Relaxed structures from a DFT study of these cases:
- the reaction Mg* + Cl* + C2H6(g) → Mg(C2H5)* + HCl(g) at a top Mg atom (originally bonded to 5 Cl) on MgCl2(10-14)
- the reaction Mg(C2H5)* + Cl* → Mg vacancy + MgCl(C2H5)(g) at a top Mg atom (originally bonded to 5 Cl) on MgCl2(10-14)
- the reaction Mg* + 2 Cl* → Mg vacancy + MgCl2(g) at a top Mg atom (originally bonded to 5 Cl) on MgCl2(10-14)
- the reaction Mg* + 2 Cl* + C2H6(g) → Mg vacancy + MgCl(C2H5)(g) + HCl(g) at a top Mg atom (originally bonded to 5 Cl) on MgCl2(10-14)
- the etch reaction MgCl2(s) + C2H6(g) → MgCl(C2H5)(g) + HCl(g) of bulk MgCl2 (R-3m)
- a top Mg atom (originally bonded to 5 Cl) carrying 1 C2H5 (the surface has 1 Cl fewer) on MgCl2(10-14)

They can include metastable forms and reference structures, such as a clean host or a free molecule. Learned potentials proposed many of the starting structures, and made any amorphous part.

A slab (2 C, 47 Cl, 5 H and 24 Mg atoms), relaxed in r2SCAN+rVV10 with the first 18 atoms held:
78
Lattice="13.0282 0 0 -5.1109 11.9838 0 0 0 27.5" pbc="T T F"
Cl 9.892 1.832 6.002
Cl 6.869 3.83 6.003
Cl 3.846 5.826 6.003
Cl 0.823 7.823 6.002
Cl -2.2 9.82 6
Cl 7.805 11.818 6
Cl 5.068 1.102 6.438
Cl 2.045 3.099 6.439
Cl -0.978 5.096 6.438
Cl 9.027 7.093 6.437
Cl 6.004 9.091 6.437
Cl 2.981 11.088 6.437
Mg 7.574 1.609 6.532
Mg 4.551 3.606 6.533
Mg 1.528 5.603 6.533
Mg -1.496 7.6 6.531
Mg 8.51 9.597 6.531
Mg 5.486 11.595 6.531
Mg 4.953 0.931 8.915
Mg 1.933 2.932 8.925
Mg -1.081 4.936 8.921
Mg 8.92 6.936 8.92
Mg 5.895 8.922 8.924
Mg 2.869 10.915 8.914
Cl 2.502 0.509 8.98
Cl 7.425 1.382 8.958
Cl -0.517 2.515 8.988
Cl 4.407 3.383 8.959
Cl 9.498 4.52 8.971
Cl 1.39 5.387 8.958
Cl 6.471 6.505 8.987
Cl -1.634 7.391 8.955
Cl 3.442 8.495 8.98
Cl 8.366 9.386 8.956
Cl 0.414 10.49 8.971
Cl 5.338 11.375 8.958
Cl 4.892 0.831 11.434
Cl 9.963 1.993 11.441
Cl 1.876 2.842 11.442
Cl 6.991 3.956 11.439
Cl -1.136 4.857 11.439
Cl 8.868 6.855 11.438
Cl 5.833 8.834 11.442
Cl 2.801 10.82 11.434
Mg 2.427 0.42 11.5
Mg -0.585 2.428 11.519
Mg 9.449 4.445 11.489
Cl 3.946 5.943 11.464
Mg 6.418 6.408 11.517
Cl 0.913 7.942 11.462
Mg 3.39 8.392 11.5
Cl -2.126 9.949 11.462
Mg 0.345 10.385 11.483
Cl 7.874 11.956 11.465
H 7.831 0.499 13.848
Mg 9.613 1.804 13.848
Mg 6.948 3.566 13.847
H 6.445 1.404 13.851
Mg 3.86 5.705 13.892
Mg 0.788 7.717 13.885
Mg -2.288 9.748 13.886
Mg 7.686 11.788 13.893
Cl 2.332 0.262 13.98
Cl -0.713 2.269 13.972
Cl 9.356 4.304 13.995
Cl 6.322 6.223 13.972
Cl 3.282 8.241 13.98
Cl 0.253 10.245 13.971
C 7.451 1.43 14.3
Cl 4.602 3.48 14.434
Cl 1.527 5.498 14.412
Cl -1.542 7.533 14.419
Cl 8.41 9.559 14.413
Cl 5.347 11.599 14.437
C 7.298 1.189 15.819
H 6.73 0.283 16.048
H 8.266 1.089 16.32
H 6.783 2.018 16.314

A slab (2 C, 47 Cl, 5 H and 24 Mg atoms), relaxed in r2SCAN+rVV10 with the first 18 atoms held:
78
Lattice="13.0282 0 0 -5.1109 11.9838 0 0 0 27.5" pbc="T T F"
Cl 9.892 1.832 6.002
Cl 6.869 3.83 6.003
Cl 3.846 5.826 6.003
Cl 0.823 7.823 6.002
Cl -2.2 9.82 6
Cl 7.805 11.818 6
Cl 5.068 1.102 6.438
Cl 2.045 3.099 6.439
Cl -0.978 5.096 6.438
Cl 9.027 7.093 6.437
Cl 6.004 9.091 6.437
Cl 2.981 11.088 6.437
Mg 7.574 1.609 6.532
Mg 4.551 3.606 6.533
Mg 1.528 5.603 6.533
Mg -1.496 7.6 6.531
Mg 8.51 9.597 6.531
Mg 5.486 11.595 6.531
Mg 4.962 0.94 8.921
Mg 1.931 2.929 8.927
Mg -1.087 4.921 8.925
Mg 8.916 6.925 8.913
Mg 5.893 8.93 8.914
Cl 8.362 9.384 8.95
Mg 2.875 10.929 8.92
Cl 2.513 0.511 8.974
Cl 7.432 1.396 8.963
Cl -0.518 2.502 8.996
Cl 4.408 3.386 8.963
Cl 9.489 4.501 8.997
Cl 1.388 5.378 8.958
Cl 6.46 6.505 8.969
Cl -1.638 7.375 8.953
Cl 3.441 8.506 8.97
Cl 0.422 10.498 8.953
Cl 5.34 11.385 8.959
Cl 4.903 0.821 11.445
Cl -1.124 4.84 11.442
Cl 8.854 6.872 11.409
Cl 0.917 7.927 11.414
Cl 5.823 8.851 11.426
Cl -2.123 9.932 11.411
Cl 2.79 10.826 11.445
Cl 7.898 11.943 11.45
Mg 2.445 0.407 11.49
Mg -0.585 2.411 11.532
Cl 1.878 2.827 11.453
Cl 6.955 3.985 11.523
Mg 9.444 4.439 11.521
Cl 3.946 5.956 11.459
Mg 6.413 6.437 11.483
Mg 3.381 8.406 11.487
Mg 0.341 10.37 11.454
Cl 9.981 1.983 11.551
H 7.333 1.94 13.802
Mg 0.76 7.663 13.832
Mg -2.258 9.657 13.831
Cl 9.342 4.468 13.947
Mg 3.815 5.742 13.883
Cl 0.213 10.169 13.934
Mg 7.777 11.666 13.868
Cl 2.353 0.196 13.971
Mg 9.897 1.668 14.026
Cl -0.656 2.197 14.031
Mg 6.927 3.96 13.973
Cl 6.28 6.38 13.984
Cl 3.234 8.237 13.974
Cl 1.498 5.454 14.37
Cl -1.548 7.435 14.357
Cl 8.475 9.435 14.379
Cl 5.485 11.369 14.367
Cl 4.622 3.565 14.486
C 7.881 1.808 14.764
H 2.298 11.694 15.006
H 7.826 2.717 15.397
C 7.227 0.654 15.521
H 6.144 0.755 15.65
H 7.673 0.56 16.513

A slab (2 C, 47 Cl, 5 H and 24 Mg atoms), relaxed in r2SCAN+rVV10 with the first 18 atoms held:
78
Lattice="13.0282 0 0 -5.1109 11.9838 0 0 0 27.5" pbc="T T F"
Cl 9.892 1.832 6.002
Cl 6.869 3.83 6.003
Cl 3.846 5.826 6.003
Cl 0.823 7.823 6.002
Cl -2.2 9.82 6
Cl 7.805 11.818 6
Cl 5.068 1.102 6.438
Cl 2.045 3.099 6.439
Cl -0.978 5.096 6.438
Cl 9.027 7.093 6.437
Cl 6.004 9.091 6.437
Cl 2.981 11.088 6.437
Mg 7.574 1.609 6.532
Mg 4.551 3.606 6.533
Mg 1.528 5.603 6.533
Mg -1.496 7.6 6.531
Mg 8.51 9.597 6.531
Mg 5.486 11.595 6.531
Mg 4.956 0.93 8.924
Mg 1.934 2.929 8.926
Mg -1.074 4.935 8.911
Mg 8.916 6.942 8.911
Cl -1.634 7.391 8.949
Mg 5.891 8.922 8.925
Mg 2.867 10.917 8.923
Cl 2.503 0.509 8.981
Cl 7.427 1.385 8.964
Cl -0.52 2.512 8.992
Cl 4.413 3.38 8.963
Cl 9.499 4.522 8.975
Cl 1.399 5.383 8.953
Cl 6.47 6.501 8.991
Cl 3.442 8.496 8.98
Cl 8.358 9.392 8.951
Cl 0.413 10.488 8.961
Cl 5.334 11.379 8.962
Cl 4.892 0.808 11.448
Cl 1.882 2.837 11.445
Cl -1.101 4.871 11.414
Cl 8.868 6.893 11.414
Cl 0.913 7.913 11.427
Cl 5.826 8.838 11.445
Cl -2.153 9.938 11.427
Cl 2.78 10.811 11.448
Mg 2.427 0.413 11.502
Cl 9.955 2.027 11.529
Mg -0.583 2.441 11.524
Cl 7.025 3.963 11.529
Mg 9.476 4.486 11.478
Cl 3.968 5.939 11.463
Mg 6.429 6.415 11.523
Mg 3.383 8.389 11.503
Mg 0.325 10.356 11.469
Cl 7.861 11.973 11.463
Mg 0.742 7.646 13.845
Mg -2.334 9.679 13.845
Cl 9.49 4.507 13.935
Mg 3.862 5.687 13.883
Cl 0.18 10.135 13.945
Mg 7.668 11.779 13.883
Cl 2.316 0.219 13.977
Mg 9.75 1.984 13.977
Cl -0.667 2.3 14.004
Mg 7.063 3.761 13.978
Cl 6.334 6.282 14.004
Cl 3.248 8.21 13.977
Cl 4.674 3.483 14.384
Cl 1.525 5.446 14.385
Cl -1.594 7.455 14.372
Cl 8.363 9.536 14.386
Cl 5.321 11.662 14.383
H 2.405 11.929 14.446
H 6.055 0.908 14.469
C 6.982 0.713 15.01
C 7.823 1.988 15.135
H 8.672 1.77 15.819
H 7.291 2.68 15.823
H 6.705 0.27 15.972

A slab (2 C, 47 Cl, 5 H and 24 Mg atoms), relaxed in r2SCAN+rVV10 with the first 18 atoms held:
78
Lattice="13.0282 0 0 -5.1109 11.9838 0 0 0 27.5" pbc="T T F"
Cl 9.892 1.832 6.002
Cl 6.869 3.83 6.003
Cl 3.846 5.826 6.003
Cl 0.823 7.823 6.002
Cl -2.2 9.82 6
Cl 7.805 11.818 6
Cl 5.068 1.102 6.438
Cl 2.045 3.099 6.439
Cl -0.978 5.096 6.438
Cl 9.027 7.093 6.437
Cl 6.004 9.091 6.437
Cl 2.981 11.088 6.437
Mg 7.574 1.609 6.532
Mg 4.551 3.606 6.533
Mg 1.528 5.603 6.533
Mg -1.496 7.6 6.531
Mg 8.51 9.597 6.531
Mg 5.486 11.595 6.531
Mg 4.956 0.93 8.923
Mg 1.934 2.929 8.926
Mg -1.074 4.935 8.911
Mg 8.916 6.942 8.911
Cl -1.634 7.391 8.95
Mg 5.89 8.923 8.925
Mg 2.866 10.917 8.923
Cl 2.503 0.509 8.98
Cl 7.427 1.385 8.964
Cl -0.521 2.512 8.992
Cl 4.412 3.379 8.964
Cl 9.499 4.522 8.975
Cl 1.398 5.383 8.953
Cl 6.47 6.501 8.991
Cl 3.442 8.496 8.98
Cl 8.358 9.392 8.951
Cl 0.413 10.487 8.961
Cl 5.333 11.378 8.962
Cl 4.892 0.807 11.448
Cl 1.881 2.836 11.445
Cl -1.101 4.871 11.415
Cl 8.867 6.892 11.414
Cl 0.912 7.912 11.427
Cl 5.826 8.837 11.444
Cl -2.153 9.937 11.427
Cl 2.779 10.81 11.448
Mg 2.427 0.412 11.501
Cl 9.955 2.027 11.529
Mg -0.583 2.44 11.524
Cl 7.025 3.963 11.528
Mg 9.476 4.486 11.478
Cl 3.967 5.938 11.463
Mg 6.429 6.415 11.522
Mg 3.383 8.389 11.502
Mg 0.325 10.355 11.468
Cl 7.861 11.973 11.463
Mg 0.741 7.645 13.844
Mg -2.335 9.678 13.845
Cl 9.489 4.508 13.936
Mg 3.861 5.686 13.882
Cl 0.179 10.134 13.944
Mg 7.669 11.779 13.883
Cl 2.316 0.218 13.976
Mg 9.751 1.982 13.977
Cl -0.668 2.3 14.004
Mg 7.063 3.766 13.976
Cl 6.334 6.283 14.004
Cl 3.248 8.209 13.977
H 6.065 0.903 14.439
Cl 4.675 3.483 14.382
Cl 1.524 5.444 14.384
Cl -1.594 7.454 14.37
Cl 8.363 9.535 14.385
Cl 5.322 11.661 14.383
H 2.41 11.918 14.471
C 6.977 0.713 15.007
C 7.822 1.986 15.134
H 8.664 1.767 15.825
H 7.287 2.683 15.815
H 6.673 0.289 15.969

A molecule (2 C, 1 Cl, 5 H and 1 Mg atoms), relaxed in r2SCAN+rVV10:
9
pbc="F F F"
Mg -1.517 1.001 -0.602
Cl -3.374 1.519 -1.651
C 0.247 0.487 0.383
C 0.778 -0.93 0.126
H 0.089 0.631 1.458
H 1.014 1.222 0.112
H 0.062 -1.699 0.428
H 1.704 -1.13 0.675
H 0.997 -1.102 -0.931
